Relaxed structures: Rh(111) on VN(001) (rock salt structure)

The metal film is strained to fit the substrate, and the learned potential PET-MAD placed it. DFT then relaxed the substrate's upper half and the film's two nearest planes, with the rest of the film rigid.

The substrate's slab alone (44 N and 44 V atoms), relaxed in r2SCAN+rVV10:
88
Lattice="2.894 8.682 0 -8.682 5.788 0 0 0 26.4343" pbc="T T F"
N -2.883 2.893 5.5
N 0.011 2.893 5.5
N -8.671 5.787 5.5
N -5.777 5.787 5.5
N -2.883 5.787 5.5
N 0.011 5.787 5.5
N -5.777 8.681 5.5
N -2.883 8.681 5.5
N 0.011 8.681 5.5
N -5.777 11.575 5.5
N -2.883 11.575 5.5
V -1.433 1.445 5.735
V -4.327 4.339 5.735
V -1.433 4.339 5.735
V -7.221 7.233 5.735
V -4.327 7.233 5.735
V -1.433 7.233 5.735
V 1.461 7.233 5.735
V -7.221 10.127 5.735
V -4.327 10.127 5.735
V -1.433 10.127 5.735
V -4.327 13.021 5.735
V 0 0 7.63
N -1.447 1.447 7.63
V -2.894 2.894 7.63
V 0 2.894 7.63
N -4.341 4.341 7.63
N -1.447 4.341 7.63
N 1.447 4.341 7.63
V -5.788 5.788 7.63
V -2.894 5.788 7.63
V 0 5.788 7.63
N -7.235 7.235 7.63
N -4.341 7.235 7.63
N -1.447 7.235 7.63
N 1.447 7.235 7.63
V -5.788 8.682 7.63
V -2.894 8.682 7.63
V 0 8.682 7.63
N -4.341 10.129 7.63
N -1.447 10.129 7.63
V -5.788 11.576 7.63
V -2.894 11.576 7.63
N -4.341 13.023 7.63
N -2.858 2.861 9.713
N -0.069 2.874 9.71
N -8.581 5.808 9.691
N -5.799 5.78 9.715
N -2.939 5.846 9.69
N 0.066 5.772 9.702
N -2.894 8.669 9.72
N -0.103 8.672 9.694
N -5.705 8.769 9.681
N -5.833 11.575 9.712
N -2.835 11.667 9.682
V -1.454 1.278 9.797
V -4.24 4.37 9.81
V -1.491 4.41 9.797
V -1.433 7.128 9.817
V -4.431 7.267 9.807
V -7.156 7.352 9.802
V 1.451 7.362 9.795
V -7.237 10.015 9.784
V -4.247 10.245 9.812
V -1.52 10.172 9.811
V -4.356 12.957 9.792
V -2.937 2.943 11.626
V 0.061 2.856 11.615
V -5.795 5.832 11.627
V -2.854 5.752 11.623
V -0.055 5.804 11.62
V -5.832 8.624 11.615
V 2.835 8.645 11.607
V 0.055 8.665 11.62
V -2.902 8.752 11.637
V -5.77 11.535 11.625
V -2.895 11.536 11.617
N -1.453 1.451 11.849
N 1.441 4.329 11.843
N -4.344 13.008 11.839
N -1.43 4.318 11.876
N -4.359 4.363 11.87
N -7.258 7.194 11.899
N -4.33 7.24 11.865
N 1.441 7.198 11.879
N -1.463 7.255 11.861
N -4.357 10.117 11.885
N -1.423 10.129 11.888

The substrate's slab alone (44 N and 44 V atoms), relaxed in r2SCAN+rVV10:
88
Lattice="2.894 8.682 0 -8.682 5.788 0 0 0 26.4343" pbc="T T F"
N -2.883 2.893 5.5
N 0.011 2.893 5.5
N -8.671 5.787 5.5
N -5.777 5.787 5.5
N -2.883 5.787 5.5
N 0.011 5.787 5.5
N -5.777 8.681 5.5
N -2.883 8.681 5.5
N 0.011 8.681 5.5
N -5.777 11.575 5.5
N -2.883 11.575 5.5
V -1.433 1.445 5.735
V -4.327 4.339 5.735
V -1.433 4.339 5.735
V -7.221 7.233 5.735
V -4.327 7.233 5.735
V -1.433 7.233 5.735
V 1.461 7.233 5.735
V -7.221 10.127 5.735
V -4.327 10.127 5.735
V -1.433 10.127 5.735
V -4.327 13.021 5.735
V 0 0 7.63
N -1.447 1.447 7.63
V -2.894 2.894 7.63
V 0 2.894 7.63
N -4.341 4.341 7.63
N -1.447 4.341 7.63
N 1.447 4.341 7.63
V -5.788 5.788 7.63
V -2.894 5.788 7.63
V 0 5.788 7.63
N -7.235 7.235 7.63
N -4.341 7.235 7.63
N -1.447 7.235 7.63
N 1.447 7.235 7.63
V -5.788 8.682 7.63
V -2.894 8.682 7.63
V 0 8.682 7.63
N -4.341 10.129 7.63
N -1.447 10.129 7.63
V -5.788 11.576 7.63
V -2.894 11.576 7.63
N -4.341 13.023 7.63
N -2.873 2.895 9.705
N 0.021 2.895 9.705
N -8.662 5.789 9.705
N -5.767 5.789 9.705
N -2.873 5.788 9.705
N 0.021 5.788 9.705
N -5.767 8.682 9.705
N -2.873 8.683 9.705
N 0.021 8.682 9.705
N -5.767 11.577 9.705
N -2.874 11.577 9.705
V -1.423 1.448 9.799
V -4.317 4.342 9.799
V -1.422 4.341 9.8
V -7.21 7.236 9.8
V -4.316 7.236 9.799
V -1.422 7.236 9.799
V 1.472 7.236 9.8
V -7.21 10.129 9.799
V -4.317 10.13 9.8
V -1.422 10.13 9.8
V -4.316 13.024 9.799
V -2.905 2.891 11.625
V -0.011 2.891 11.625
V -5.799 5.786 11.625
V -2.905 5.784 11.625
V -0.011 5.785 11.625
V -5.799 8.678 11.625
V -2.905 8.68 11.625
V -0.011 8.678 11.625
V 2.883 8.678 11.625
V -5.799 11.573 11.625
V -2.905 11.572 11.625
N -1.45 1.444 11.87
N -4.344 4.338 11.871
N -1.45 4.338 11.871
N 1.444 4.338 11.87
N -7.238 7.232 11.871
N -4.344 7.232 11.871
N -1.45 7.232 11.87
N 1.444 7.232 11.871
N -4.344 10.126 11.871
N -1.45 10.126 11.871
N -4.344 13.02 11.87

The strained film alone (64 Rh atoms), relaxed in r2SCAN+rVV10:
64
Lattice="2.894 8.682 0 -8.682 5.788 0 0 0 26.4343" pbc="T T F"
Rh -1.203 2.508 13.973
Rh 1.149 3.593 13.973
Rh -3.373 3.955 13.973
Rh -1.022 5.04 13.973
Rh -5.544 5.402 13.973
Rh 1.329 6.126 13.973
Rh -3.193 6.487 13.973
Rh -7.714 6.849 13.973
Rh -0.841 7.573 13.973
Rh -5.363 7.934 13.973
Rh 1.51 8.658 13.973
Rh -3.012 9.02 13.973
Rh -0.66 10.105 13.973
Rh -5.182 10.467 13.973
Rh -2.831 11.552 13.973
Rh -5.001 12.999 13.973
Rh -0.522 1.186 16.193
Rh -2.693 2.633 16.193
Rh -0.341 3.718 16.193
Rh -4.863 4.08 16.193
Rh -2.512 5.165 16.193
Rh -7.034 5.527 16.193
Rh -0.16 6.251 16.193
Rh -4.682 6.612 16.193
Rh 2.191 7.336 16.193
Rh -2.331 7.698 16.193
Rh -6.853 8.059 16.193
Rh 0.021 8.783 16.193
Rh -4.501 9.145 16.193
Rh -2.15 10.23 16.193
Rh -6.672 10.592 16.193
Rh -4.321 11.677 16.193
Rh 0.339 2.397 18.402
Rh -1.831 3.844 18.402
Rh 0.52 4.929 18.402
Rh -4.002 5.291 18.402
Rh -1.65 6.376 18.402
Rh -6.172 6.738 18.402
Rh 0.701 7.462 18.402
Rh -3.821 7.823 18.402
Rh -1.47 8.909 18.402
Rh -5.991 9.27 18.402
Rh 0.882 9.994 18.402
Rh -3.64 10.356 18.402
Rh -1.289 11.441 18.402
Rh -5.811 11.803 18.402
Rh -3.459 12.888 18.402
Rh -5.63 14.335 18.402
Rh -1.168 2.518 20.589
Rh 1.183 3.603 20.589
Rh -3.339 3.965 20.589
Rh -0.987 5.05 20.589
Rh -5.509 5.412 20.589
Rh 1.364 6.135 20.589
Rh -3.158 6.497 20.589
Rh -7.68 6.859 20.589
Rh -0.806 7.582 20.589
Rh -5.328 7.944 20.589
Rh 1.545 8.667 20.589
Rh -2.977 9.029 20.589
Rh -0.626 10.114 20.589
Rh -5.147 10.476 20.589
Rh -2.796 11.561 20.589
Rh -4.967 13.008 20.589
